Relaxed structures from a DFT study of one Kr atom in amorphous HfO2

They can include metastable forms, forms that only their symmetry keeps from distorting, and reference structures, such as a clean host or a free molecule. Many lattices were held, and may come from another functional. Learned potentials proposed many of the starting structures, and made any amorphous part.

A cell of the film with one added Kr (36 Hf, 1 Kr and 72 O atoms), relaxed in r2SCAN+rVV10:
109
Lattice="10.5653 0.1429 -0.1577 0.1421 10.8623 -0.1032 -0.16 -0.1012 11.0849" pbc="T T T"
O 4.557 1.396 0.118
Hf 7.59 8.889 0.086
Hf 10.571 6.449 0.193
Hf 1.486 9.497 0.272
Hf 5.661 5.803 0.406
O 8.538 10.698 0.358
O 7.009 2.32 0.586
O 0.331 0.388 0.655
O 10.474 4.334 0.992
O 6.212 7.68 1.117
Hf 8.458 3.645 1.226
Hf 2.105 3.964 1.315
O 3.981 4.687 1.336
O 0.267 8.323 1.315
Hf 4.26 10.755 1.367
Hf 5.218 2.902 1.605
O 6.201 10.229 1.564
Kr 3.012 7.494 1.665
O 6.581 4.545 1.883
O 2.262 10.361 2.006
O 9.198 1.957 2.107
O 9.742 6.38 2.053
O 8.204 8.944 2.168
Hf 7.794 0.378 2.304
O 3.613 1.74 2.331
Hf 0.463 0.928 2.612
O 1.831 5.387 2.754
O 1.263 2.866 2.922
O 6.41 1.839 2.969
Hf 9.901 8.119 3.035
O 5.312 6.48 3.067
Hf 6.268 8.478 3.106
O 4.42 9.408 3.118
O 8.624 4.272 3.192
O 9.804 10.663 3.259
O 4.484 3.717 3.519
Hf 0.027 4.651 3.508
Hf 3.655 5.56 3.83
O 7.751 7.069 3.801
Hf 6.855 5.196 3.898
O 1.26 8.676 4.101
O 7.238 10.513 4.099
O 1.663 0.766 4.233
Hf 3.015 2.393 4.327
Hf 2.834 9.933 4.269
O 0.114 6.292 4.613
O 4.175 0.673 4.766
Hf 6.22 1.514 4.954
O 9.532 8.513 5.047
O 10.447 3.686 5.098
O 2.457 4.311 5.055
O 3.116 7.185 5.237
O 6.778 3.528 5.265
O 5.156 5.5 5.347
O 5.974 8.121 5.252
Hf 9.081 10.543 5.259
O 8.226 5.427 5.598
O 8.182 1.593 5.671
Hf 1.143 7.461 5.813
O 4.594 2.683 5.876
Hf 7.858 7.456 5.886
Hf 8.733 3.549 6.141
O 10.455 0.442 6.3
O 2.852 10.153 6.334
O 2.221 2.06 6.459
Hf 4.692 7.243 6.632
Hf 1.347 3.876 6.712
O 8.023 9.464 6.672
O 5.889 0.493 6.785
Hf 3.941 0.962 6.901
Hf 5.492 4.202 6.91
O 1.335 5.923 7.245
O 6.505 6.415 7.311
O 0.673 8.74 7.316
O 10.131 3.73 7.602
O 8.986 7.047 7.635
O 4.074 5.343 7.72
Hf 1.306 10.766 7.72
O 5.335 8.884 7.77
O 7.32 4.016 8.025
Hf 6.871 10.206 8.113
O 3.246 7.701 8.2
O 5.011 2.526 8.34
O 2.977 0.692 8.702
O 2.127 3.778 8.697
Hf 10.09 8.3 8.709
O 7.484 1.097 8.997
O 0.187 1.404 8.985
Hf 2.503 5.929 9.018
Hf 7.801 5.974 8.956
O 8.605 9.608 9.171
O 0.516 9.911 9.52
O 9.703 5.27 9.639
Hf 4.599 8.328 9.615
Hf 6.73 2.828 9.697
Hf 0.17 3.348 9.745
Hf 3.468 2.346 9.761
O 6.35 7.105 9.85
Hf 9.314 0.593 10.012
O 1.033 7.43 10.044
O 6.062 9.732 10.003
O 8.983 2.665 10.382
O 3.963 6.481 10.357
O 8.851 7.417 10.404
O 4.987 3.69 10.55
O 7.277 4.772 10.644
O 1.534 5.1 10.801
O 1.805 2.487 10.932
O 3.369 9.497 10.866

A cell of the film with one added Kr (36 Hf, 1 Kr and 72 O atoms), relaxed in r2SCAN+rVV10:
109
Lattice="10.5653 0.1429 -0.1577 0.1421 10.8623 -0.1032 -0.16 -0.1012 11.0849" pbc="T T T"
O 1.811 2.616 -0.014
Hf 7.638 9.018 -0.003
O 4.454 1.236 0.117
O 4.225 3.825 0.229
Hf 1.526 9.374 0.26
O 8.457 10.853 0.324
O 6.884 2.337 0.402
Hf 0.201 6.352 0.511
O 0.291 0.238 0.684
Hf 5.319 5.861 0.736
O 5.796 7.959 0.731
O 10.39 4.369 0.952
Kr 7.929 6.279 1.032
Hf 8.452 3.472 1.25
Hf 2.379 4.124 1.323
Hf 4.317 10.482 1.318
Hf 5.234 2.58 1.635
O 3.578 5.943 1.563
O 0.805 8.123 1.58
O 6.281 10.241 1.67
O 6.408 4.307 1.951
O 2.31 10.323 1.981
O 9.255 1.905 2.11
O 8.282 8.904 2.1
O 10.02 6.442 2.273
Hf 7.909 0.28 2.374
Hf 0.575 0.92 2.549
O 3.889 1.353 2.552
O 1.726 5.456 2.705
O 1.368 2.842 2.818
O 3.939 3.784 2.945
O 5.528 6.511 2.911
O 6.612 1.799 3
O 8.667 4.311 3.119
Hf 10.054 8.196 3.103
Hf 6.311 8.506 3.134
O 4.379 9.189 3.069
O 9.885 10.62 3.279
Hf 0.101 4.621 3.563
Hf 3.582 5.754 3.672
O 7.824 7.112 3.827
Hf 6.939 5.194 3.876
O 7.277 10.408 4.14
O 1.694 0.748 4.221
O 1.283 8.712 4.203
Hf 2.981 2.377 4.276
Hf 2.891 9.906 4.26
O 0.192 6.197 4.799
O 4.219 0.534 4.871
O 2.402 4.346 4.942
Hf 6.252 1.432 4.975
O 10.455 3.59 5.12
O 5.125 5.411 5.111
O 9.6 8.486 5.108
O 6.806 3.483 5.161
O 3.132 7.249 5.19
O 5.975 8.092 5.213
Hf 9.159 10.525 5.313
O 8.229 5.405 5.595
O 8.19 1.536 5.677
O 4.611 2.679 5.731
Hf 1.158 7.473 5.895
Hf 7.888 7.467 5.879
Hf 8.726 3.508 6.158
O 10.474 0.482 6.373
O 2.27 2.135 6.408
O 2.813 10.146 6.361
Hf 4.659 7.241 6.609
O 7.998 9.471 6.623
Hf 1.352 3.93 6.702
Hf 5.45 4.219 6.786
O 5.865 0.635 6.912
Hf 3.872 0.959 6.891
O 6.384 6.258 7.225
O 1.326 5.948 7.319
O 0.643 8.723 7.388
O 3.941 5.301 7.479
O 10.115 3.836 7.646
O 8.913 7.061 7.65
O 5.402 8.828 7.736
O 7.326 3.872 7.825
Hf 1.299 10.705 7.791
Hf 6.877 10.202 8.098
O 3.322 7.689 8.207
O 4.898 2.706 8.54
O 2.934 0.667 8.704
O 2.086 3.749 8.717
O 7.65 1.108 8.835
Hf 7.68 5.835 8.834
Hf 10.072 8.203 8.812
Hf 2.547 5.93 9.006
O 0.233 1.45 9.058
O 8.592 9.625 9.153
Hf 6.723 2.734 9.527
O 0.493 9.87 9.532
O 6.824 7.436 9.625
Hf 4.767 8.259 9.657
Hf 0.129 3.461 9.839
O 9.549 5.476 9.769
Hf 3.264 2.286 9.882
Hf 9.362 0.583 9.977
O 1.181 7.403 10.044
O 6.019 9.897 9.974
O 4.22 6.312 10.118
O 6.611 4.678 10.203
O 8.933 2.713 10.374
O 1.544 5.079 10.752
O 9.345 7.935 10.751
O 3.341 9.277 10.847

A cell of the film with one added Kr (36 Hf, 1 Kr and 72 O atoms), relaxed in r2SCAN+rVV10:
109
Lattice="10.5653 0.1429 -0.1577 0.1421 10.8623 -0.1032 -0.16 -0.1012 11.0849" pbc="T T T"
Hf 5.189 10.926 0
Hf 7.845 8.871 0.227
O 4.155 1.82 0.444
Hf 5.761 5.772 0.379
Hf 0.092 6.271 0.469
Hf 1.607 9.488 0.455
O 8.695 10.709 0.488
O 7.01 2.158 0.613
O 0.526 0.448 0.723
O 10.52 4.336 1.054
O 6.331 7.665 1.052
Hf 8.55 3.609 1.268
O 4.167 4.754 1.262
O 0.317 8.227 1.349
Hf 2.304 3.99 1.466
O 6.344 10.198 1.468
Hf 5.319 3.021 1.594
O 6.704 4.505 1.905
O 9.187 1.929 2.193
O 9.782 6.363 2.161
O 8.243 8.92 2.268
O 1.841 10.029 2.336
Hf 7.796 0.399 2.415
Kr 3.961 0.278 2.493
Hf 0.428 0.847 2.715
O 1.958 5.648 2.679
O 1.228 2.845 2.945
O 3.773 3.07 2.915
O 5.448 6.365 2.923
O 6.375 1.9 3.014
Hf 9.922 8.093 3.142
Hf 6.219 8.357 3.104
O 8.717 4.296 3.243
O 4.043 8.405 3.343
O 9.734 10.656 3.392
Hf 0.143 4.671 3.584
Hf 3.614 6.348 3.779
Hf 6.981 5.198 3.917
O 7.729 7.11 3.858
O 7.116 10.496 4.116
O 1.644 0.752 4.332
O 1.142 8.633 4.282
Hf 2.758 9.792 4.371
Hf 2.717 2.488 4.525
O 0.06 6.293 4.702
O 4.128 0.534 4.966
Hf 6.131 1.505 4.983
O 2.164 4.424 4.988
O 10.38 3.65 5.154
O 4.905 5.533 5.18
O 9.465 8.506 5.169
O 6.719 3.588 5.255
O 5.91 8.097 5.259
Hf 9.021 10.562 5.378
O 2.974 7.381 5.483
O 8.12 1.612 5.599
O 4.507 2.755 5.622
O 8.245 5.45 5.643
Hf 0.958 7.488 5.995
Hf 7.774 7.488 5.977
Hf 8.669 3.523 6.189
O 10.368 0.45 6.452
O 2.734 10.192 6.453
O 2.159 2.189 6.57
Hf 4.636 7.293 6.729
O 7.895 9.521 6.738
Hf 1.22 3.989 6.793
Hf 5.353 4.284 6.83
O 5.872 0.653 6.887
Hf 3.886 1.051 6.958
O 6.422 6.309 7.217
O 1.195 5.988 7.4
O 0.547 8.777 7.455
O 10.05 3.719 7.671
O 3.963 5.47 7.682
O 8.883 7.098 7.73
Hf 1.284 10.763 7.841
O 5.396 8.853 7.852
O 4.614 2.819 8.036
O 7.234 3.95 8.01
Hf 6.851 10.355 8.223
O 3.219 7.749 8.327
O 2.935 0.764 8.799
O 7.909 1.134 8.776
O 2.063 3.875 8.758
Hf 7.834 5.801 8.949
Hf 10.056 8.263 8.871
O 0.275 1.428 9.094
Hf 2.424 5.979 9.147
O 8.595 9.589 9.316
O 5.496 1.007 9.577
Hf 3.477 2.522 9.697
Hf 6.861 2.651 9.694
O 9.798 5.3 9.664
Hf 4.649 8.117 9.668
O 0.545 9.868 9.661
O 6.277 6.78 9.755
Hf 0.207 3.359 9.875
Hf 9.45 0.564 10.083
O 1.066 7.416 10.119
O 6.189 9.48 10.081
O 5.143 3.689 10.418
O 9.025 2.613 10.491
O 3.904 6.463 10.515
O 8.864 7.328 10.505
O 7.431 4.655 10.695
O 1.619 5.146 10.937
O 3.523 9.462 10.86
O 1.818 2.649 10.982

A cell of the film with one added Kr (36 Hf, 1 Kr and 72 O atoms), relaxed in r2SCAN+rVV10:
109
Lattice="10.5653 0.1429 -0.1577 0.1421 10.8623 -0.1032 -0.16 -0.1012 11.0849" pbc="T T T"
Hf 7.775 8.79 0.124
Hf 5.103 10.807 0.088
O 4.484 3.939 0.184
O 8.517 10.707 0.386
O 6.91 2.19 0.528
Hf 1.659 9.397 0.469
O 4.005 1.625 0.574
Hf 0.19 6.269 0.566
Hf 5.604 5.86 0.65
O 0.434 0.281 0.78
O 10.409 4.323 0.946
O 6.16 7.81 1.041
Hf 8.494 3.558 1.202
Hf 2.518 4.173 1.31
O 3.792 5.918 1.517
O 0.597 8.124 1.561
O 6.248 10.255 1.606
Hf 5.37 2.8 1.718
O 6.584 4.413 1.927
O 9.257 1.909 2.078
O 9.657 6.333 2.119
O 8.28 8.92 2.171
O 2.131 10.152 2.279
Hf 7.904 0.341 2.39
O 1.688 5.611 2.534
Hf 0.571 0.879 2.7
O 1.346 2.88 2.802
Kr 4.131 0.676 2.918
O 3.896 3.638 2.916
O 5.68 6.394 2.928
O 6.616 1.87 3.101
Hf 9.897 8.029 3.131
Hf 6.281 8.42 3.127
O 8.674 4.243 3.211
O 4.128 8.368 3.235
O 9.831 10.718 3.379
Hf 0.108 4.652 3.513
Hf 3.692 6.278 3.527
O 7.844 7.144 3.871
Hf 7.011 5.182 3.957
O 7.256 10.399 4.11
O 1.089 8.707 4.247
O 1.847 0.83 4.341
Hf 2.835 9.666 4.296
Hf 2.687 2.74 4.44
O 0.044 6.3 4.653
O 2.094 4.576 4.908
Hf 6.24 1.283 5.066
O 10.405 3.646 5.137
O 4.937 5.482 5.078
O 4.623 10.591 5.126
O 9.499 8.494 5.201
O 6.691 3.51 5.303
O 2.969 7.45 5.314
O 5.97 7.973 5.255
O 4.484 2.4 5.44
Hf 9.179 10.55 5.368
O 8.149 1.542 5.695
O 8.183 5.45 5.7
Hf 0.976 7.514 5.936
Hf 7.826 7.525 5.974
Hf 8.685 3.495 6.205
O 2.545 10.146 6.411
O 10.406 0.549 6.501
O 2.264 2.336 6.47
Hf 4.569 7.209 6.595
O 7.87 9.596 6.641
Hf 3.74 0.832 6.742
Hf 1.248 4.054 6.799
Hf 5.376 4.274 6.823
O 5.788 0.86 7.087
O 3.683 5.33 7.318
O 1.089 6.053 7.427
O 6.202 6.131 7.382
O 0.491 8.761 7.437
O 10.088 3.747 7.672
O 8.748 7.113 7.788
O 5.459 8.781 7.756
O 7.353 3.872 7.925
Hf 1.233 10.712 7.915
O 3.288 7.689 8.226
Hf 6.844 10.326 8.159
O 4.907 3.228 8.522
O 2.899 0.783 8.653
O 2.054 3.817 8.742
O 7.836 1.101 8.815
Hf 7.764 5.7 8.949
Hf 10.088 8.167 8.895
Hf 2.469 5.939 9.047
O 0.255 1.403 9.159
O 8.6 9.562 9.207
Hf 6.726 2.586 9.555
Hf 4.782 8.061 9.551
O 5.287 1.083 9.713
O 9.659 5.36 9.738
O 0.528 9.803 9.7
Hf 3.436 2.42 9.781
Hf 0.171 3.375 9.912
O 6.656 7.094 9.884
O 6.151 9.591 10.022
Hf 9.411 0.521 10.103
O 4.203 6.227 10.12
O 1.186 7.409 10.134
O 8.971 2.607 10.447
O 7.029 4.534 10.554
O 9.17 7.579 10.713
O 1.615 5.117 10.802
O 3.532 9.305 10.8
O 1.773 2.637 11.011

A cell of the film with one added Kr (36 Hf, 1 Kr and 72 O atoms), relaxed in r2SCAN+rVV10:
109
Lattice="10.7145 0.1973 -0.1359 0.1943 10.854 0.1814 -0.1322 0.1813 10.7208" pbc="T T T"
O 7.842 4.24 0.003
Hf 5.804 4.065 0.125
O 10.089 2.278 0.164
O 5.109 10.708 0.281
O 6.266 2.066 0.355
O 2.331 8.376 0.422
O 3.677 3.804 0.503
Hf 6.604 9.306 0.553
O 5.701 5.983 0.734
O 8.615 9.357 0.999
O 2.874 10.865 0.999
O 0.128 7.509 1.157
O 0.324 10.558 1.167
Hf 3.973 6.981 1.429
O 8.484 1.008 1.49
O 8.581 6.464 1.491
O 1.379 2.115 1.71
O 10.617 4.73 1.722
O 2.18 6.101 1.71
Hf 2.057 4.057 1.753
O 6.506 8.027 2.061
O 6.336 3.921 2.26
Hf 1.649 9.263 2.25
O 6.556 10.576 2.279
Hf 10.276 1.594 2.394
Hf 6.923 1.937 2.375
Hf 6.815 5.933 2.516
O 3.689 8.706 2.468
Hf 4.431 10.706 2.483
O 4.707 1.733 2.688
Hf 10.283 6.549 2.758
O 4.657 6.087 3.081
O 8.739 2.672 3.254
O 2.971 3.792 3.458
O 0.77 8.001 3.582
O 2.715 10.687 3.551
Hf 7.109 9.114 3.742
O 8.417 5.362 3.831
O 0.284 10.531 3.836
O 8.979 7.833 4.009
O 0.41 5.035 4.22
O 6.473 7.121 4.231
O 0.391 2.175 4.256
O 8.555 10.47 4.257
O 5.439 10.074 4.398
O 6.54 1.911 4.461
Hf 4.55 2.657 4.482
Hf 9.653 3.892 4.671
Hf 10.308 9.113 4.895
Hf 1.559 0.532 4.962
Hf 4.641 6.528 5.068
Hf 2.087 4.369 5.23
O 2.718 2.285 5.326
O 4.439 4.493 5.252
O 2.551 6.278 5.343
Hf 7.854 0.832 5.551
Hf 7.917 6.664 5.617
O 3.937 8.276 5.775
O 7.239 8.735 5.861
O 9.146 2.279 6.07
O 1.264 9.488 6.224
O 3.521 11.005 6.236
O 8.983 5.061 6.277
O 6.287 5.728 6.277
O 0.116 7.204 6.253
O 0.514 3.849 6.437
Hf 5.056 9.806 6.372
O 4.977 2.387 6.559
O 9.389 10.181 6.696
O 1.068 1.033 6.958
Hf 2.248 7.538 6.979
O 6.795 10.981 7.101
Hf 3.1 1.802 7.348
O 2.987 3.932 7.26
Hf 5.048 4.389 7.266
O 4.062 6.262 7.42
Hf 10.516 2.643 7.55
O 8.581 7.324 7.518
Hf 10.225 6.043 7.58
O 5.825 8.662 7.905
Hf 7.793 9.174 7.903
Hf 0.321 9.987 8.129
Kr 7.443 2.996 8.161
O 1.525 5.864 8.252
O 3.392 8.555 8.415
O 4.067 0.371 8.453
O 9.933 4.188 8.642
O 0.899 8.154 8.653
O 9.952 1.085 8.797
O 1.734 2.511 9.009
O 4.533 3.062 9.024
O 5.742 5.261 9.018
Hf 5.046 7.185 9.05
Hf 2.706 4.419 9.294
O 9.459 9.469 9.294
Hf 5.551 1.293 9.434
O 1.677 10.686 9.434
O 9.981 6.445 9.666
O 7.311 10.873 9.717
O 7.146 8.065 9.818
Hf 3.384 9.842 9.994
O 3.297 6.36 10.077
Hf 1.273 6.912 10.322
Hf 8.948 0.351 10.493
O 1.154 4.694 10.503
Hf 1.117 1.341 10.623
Hf 9.624 4.476 10.652
Hf 8.953 7.859 10.687
O 4.76 8.448 10.671

A cell of the film with one added Kr (36 Hf, 1 Kr and 72 O atoms), relaxed in r2SCAN+rVV10:
109
Lattice="10.7145 0.1973 -0.1359 0.1943 10.854 0.1814 -0.1322 0.1813 10.7208" pbc="T T T"
Hf 8.82 0.571 -0.008
Hf 1.362 1.127 0.025
Hf 9.16 7.822 0.043
Hf 9.95 4.341 0.12
O 7.382 2.066 0.197
Kr 4.729 1.394 0.28
O 10.154 2.333 0.423
O 3.957 4 0.352
O 5.754 5.995 0.369
O 2.374 8.367 0.355
Hf 6.557 9.362 0.475
O 8.095 4.723 0.571
O 8.527 9.525 0.941
O 2.89 10.686 1.047
O 0.22 7.62 1.222
Hf 4.11 7.118 1.257
O 0.331 10.634 1.291
O 2.334 6.165 1.625
O 1.63 2.285 1.711
O 8.577 6.888 1.737
Hf 2.54 4.148 1.759
O 10.772 5.026 1.804
O 6.262 7.978 1.929
O 8.667 0.804 1.98
O 6.293 3.803 2.049
Hf 1.569 9.135 2.088
O 6.286 10.537 2.185
Hf 6.839 5.868 2.298
Hf 7.082 1.968 2.38
Hf 10.424 1.739 2.528
O 3.582 8.623 2.532
O 4.674 5.861 2.751
Hf 4.162 10.643 2.785
Hf 10.217 6.66 2.919
O 4.402 1.688 2.973
O 8.817 2.94 3.014
O 2.32 10.605 3.591
O 0.563 8.182 3.678
Hf 6.845 9.02 3.744
O 3.097 4.064 3.828
O 8.203 5.412 3.839
O 6.245 6.997 4.119
O 10.63 11.047 4.131
O 8.782 7.851 4.214
O 0.493 2.513 4.306
O 6.529 1.926 4.394
O 8.22 10.372 4.367
O 0.142 5.15 4.469
O 5.198 9.965 4.456
Hf 4.531 2.625 4.699
Hf 9.362 3.99 4.687
Hf 4.392 6.096 4.773
Hf 10.017 9.275 4.953
Hf 1.413 0.459 5.146
O 5.391 4.346 5.244
O 2.69 2.061 5.412
Hf 1.669 3.963 5.429
O 3.691 7.922 5.432
Hf 7.644 0.843 5.637
O 9.102 2.179 5.634
Hf 7.594 6.663 5.628
O 2.549 5.781 5.726
O 6.925 8.658 5.871
O 10.678 7.343 6.266
O 1.018 9.467 6.304
O 8.214 4.824 6.418
Hf 4.802 9.298 6.425
O 10.639 4.145 6.498
O 3.281 10.683 6.492
O 5.827 6.317 6.566
O 4.869 2.226 6.774
Hf 1.956 7.436 6.778
O 9.205 10.257 6.785
O 0.671 1.193 7.014
O 6.504 10.803 7.046
O 2.481 3.558 7.291
Hf 6.015 4.309 7.296
O 8.457 7.276 7.461
Hf 2.806 1.531 7.583
O 7.595 2.203 7.583
Hf 9.673 2.574 7.559
Hf 10.007 5.895 7.656
O 3.551 8.227 7.88
Hf 7.729 9.109 7.955
O 4.343 5.269 8.11
O 5.818 8.617 8.082
Hf 0.187 10.07 8.221
O 1.381 5.902 8.269
Hf 5.918 1.283 8.395
O 9.661 4.123 8.813
O 1.252 8.404 8.767
O 4.353 11.073 8.802
O 6.727 5.336 8.924
O 9.93 1.123 9.027
O 5.447 3.161 8.989
Hf 5.312 6.884 9.034
Hf 2.801 4.455 9.125
O 9.47 9.364 9.219
O 1.812 10.905 9.2
O 2.33 2.427 9.447
Hf 3.12 9.406 9.451
O 10.003 6.5 9.711
O 7.222 10.793 9.656
O 7.217 8.027 9.901
O 3.323 6.582 9.962
Hf 1.309 6.827 10.379
O 4.733 8.698 10.479
Hf 6.164 4.184 10.634
O 1.296 4.699 10.576

A cell of the film with one added Kr (36 Hf, 1 Kr and 72 O atoms), relaxed in r2SCAN+rVV10:
109
Lattice="10.7145 0.1973 -0.1359 0.1943 10.854 0.1814 -0.1322 0.1813 10.7208" pbc="T T T"
Hf 9.122 7.633 0.01
Hf 5.605 3.965 0.133
Hf 9.358 10.987 0.094
O 6.224 2.004 0.261
O 10.163 2.097 0.322
O 2.372 8.442 0.381
Hf 6.594 9.373 0.537
Kr 8.236 4.125 0.551
O 3.772 3.916 0.685
O 5.747 5.99 0.655
O 3.351 10.86 0.8
O 8.569 9.31 1.068
O 0.163 7.555 1.205
O 0.506 10.526 1.231
Hf 4.1 7.156 1.349
O 8.436 0.936 1.603
O 8.482 6.596 1.614
O 1.515 2.363 1.685
O 2.281 6.297 1.707
O 0.103 4.708 1.764
Hf 2.288 4.268 1.977
O 6.251 8.023 2.061
O 6.243 3.876 2.23
Hf 1.543 9 2.196
O 6.211 10.585 2.181
Hf 6.761 1.865 2.335
Hf 10.272 1.7 2.447
Hf 6.66 5.937 2.561
O 3.569 8.715 2.557
Hf 4.13 10.768 2.679
Hf 10.132 6.519 2.837
O 4.542 1.776 2.888
O 4.55 5.994 2.99
O 8.688 2.758 3.151
O 2.282 10.683 3.468
O 0.525 8.025 3.663
Hf 6.755 9.097 3.807
O 3.039 3.999 3.853
O 8.232 5.417 3.85
O 10.604 10.968 3.988
O 8.708 7.867 4.123
O 0.399 2.42 4.312
O 0.119 5.015 4.334
O 6.211 7.059 4.287
O 8.211 10.419 4.252
O 6.465 1.866 4.463
O 5.145 10.087 4.516
Hf 9.282 3.914 4.734
Hf 4.551 2.615 4.768
Hf 9.996 9.221 4.89
Hf 4.383 6.137 5.024
Hf 1.357 0.479 5.092
O 2.677 2.034 5.36
Hf 1.618 3.932 5.408
O 5.336 4.346 5.38
Hf 7.621 0.751 5.629
O 3.702 7.975 5.585
O 2.438 5.819 5.662
Hf 7.657 6.778 5.704
O 8.938 2.186 5.863
O 6.938 8.835 5.925
O 10.638 7.366 6.18
O 1.023 9.443 6.212
O 8.228 4.939 6.392
O 10.608 4.182 6.492
Hf 4.782 9.419 6.506
O 3.215 10.69 6.524
O 5.94 6.403 6.681
O 9.222 10.121 6.708
O 4.802 2.145 6.847
Hf 1.952 7.483 6.816
O 0.636 1.132 6.941
O 2.436 3.533 7.245
O 6.693 10.994 7.329
Hf 6.053 4.379 7.437
O 8.475 7.371 7.548
Hf 2.848 1.521 7.574
Hf 10.01 5.969 7.606
Hf 9.669 2.688 7.724
O 7.339 2.695 7.942
O 4.193 5.488 7.896
O 3.546 8.313 8.001
O 5.83 8.711 8.107
Hf 7.729 9.234 8.058
Hf 0.19 10.114 8.118
O 1.398 5.946 8.222
O 9.536 0.947 8.73
Hf 5.882 1.505 8.747
O 9.288 4.377 8.75
O 1.229 8.449 8.748
O 4.435 11.058 8.839
O 4.968 3.412 8.992
Hf 2.892 4.387 8.986
Hf 5.227 6.988 9.011
O 6.472 5.378 9.149
O 0.593 2.77 9.199
O 1.751 10.978 9.209
O 9.508 9.39 9.364
O 2.912 2.322 9.513
Hf 3.181 9.578 9.562
O 10.124 6.454 9.693
O 7.186 8.062 9.916
O 7.259 10.867 9.853
O 3.416 6.532 10.054
Hf 1.368 6.923 10.317
Hf 10.468 4.223 10.386
O 1.549 4.838 10.522
O 4.759 8.69 10.55
Hf 1.519 1.451 10.674

A cell of the film with one added Kr (36 Hf, 1 Kr and 72 O atoms), relaxed in r2SCAN+rVV10:
109
Lattice="10.7145 0.1973 -0.1359 0.1943 10.854 0.1814 -0.1322 0.1813 10.7208" pbc="T T T"
Hf 5.689 3.885 0.031
Hf 10.213 4.38 0.043
Hf 8.99 7.347 0.135
Hf 9.43 10.792 0.081
Hf 1.721 1.233 0.158
O 5.932 1.823 0.398
O 10.502 2.353 0.373
O 3.774 3.98 0.433
O 8.522 5.329 0.39
O 5.721 5.98 0.45
O 2.36 8.504 0.424
Hf 6.591 9.4 0.514
O 3.422 10.86 0.862
O 8.544 9.245 1.022
O 0.144 7.527 1.215
Hf 4.147 7.168 1.315
O 0.549 10.585 1.287
O 8.526 0.922 1.488
O 2.32 6.339 1.768
O 1.797 2.287 1.881
O 6.505 3.857 1.927
Hf 2.369 4.267 1.895
O 0.234 4.716 2.019
O 6.22 7.99 1.955
O 8.562 6.959 2.102
O 6.303 10.531 2.225
Hf 6.833 1.841 2.256
Hf 1.636 9.047 2.258
Hf 10.363 1.734 2.431
Hf 6.826 5.883 2.38
O 3.638 8.704 2.576
Hf 4.241 10.754 2.728
O 4.593 1.789 2.844
O 4.686 5.868 2.813
O 8.772 2.81 2.987
Hf 10.328 6.679 2.953
O 2.379 10.653 3.531
O 3.085 4.06 3.811
O 0.639 8.132 3.758
Hf 6.84 9.024 3.798
O 7.988 5.241 3.983
O 10.649 10.988 3.985
O 6.264 7.033 4.16
O 0.446 2.462 4.254
O 6.51 1.923 4.384
O 8.861 7.796 4.363
O 8.226 10.407 4.357
O 0.061 5.135 4.492
O 5.244 10.071 4.505
Hf 4.528 2.594 4.69
Hf 9.317 3.897 4.656
Hf 4.427 6.119 4.837
Hf 10 9.294 5.006
Hf 1.382 0.496 5.093
O 2.663 2.077 5.348
O 5.3 4.302 5.288
Hf 1.661 3.988 5.383
O 3.768 7.951 5.502
O 2.516 5.842 5.638
Hf 7.524 0.841 5.678
O 9.052 2.101 5.666
Hf 7.621 6.629 5.677
O 6.93 8.686 5.899
O 10.75 7.43 6.293
O 1.033 9.528 6.276
O 10.689 4.055 6.4
O 8.399 4.861 6.495
Hf 4.831 9.373 6.478
O 3.274 10.744 6.511
O 5.873 6.231 6.557
O 4.817 2.132 6.745
Hf 2.031 7.486 6.802
O 9.192 10.196 6.794
O 0.682 1.206 7.005
O 2.518 3.614 7.213
O 6.522 10.812 7.237
Hf 5.887 4.242 7.343
Hf 2.859 1.603 7.543
O 7.324 2.422 7.467
Hf 9.7 2.599 7.517
O 8.487 7.279 7.495
Hf 10.079 5.924 7.57
O 3.547 8.39 7.935
Hf 7.751 9.095 8.023
O 4.234 5.426 8.057
O 5.846 8.543 8.062
O 1.469 5.958 8.205
Hf 0.21 10.093 8.192
Hf 5.869 1.332 8.608
O 4.142 0.322 8.73
O 10.068 4.151 8.739
O 9.694 1.031 8.823
O 1.294 8.463 8.784
O 4.96 3.158 8.946
O 6.51 5.196 9.033
Hf 2.756 4.514 9.051
Hf 5.289 6.895 9.104
O 1.717 10.959 9.327
O 2.28 2.512 9.392
O 9.524 9.351 9.36
Hf 3.144 9.548 9.548
O 10.135 6.575 9.57
O 7.299 10.832 9.77
O 7.191 8.039 9.897
Kr 7.97 2.955 10.04
O 3.335 6.634 10.051
Hf 1.319 6.993 10.355
O 4.767 8.719 10.501
O 1.345 4.874 10.584
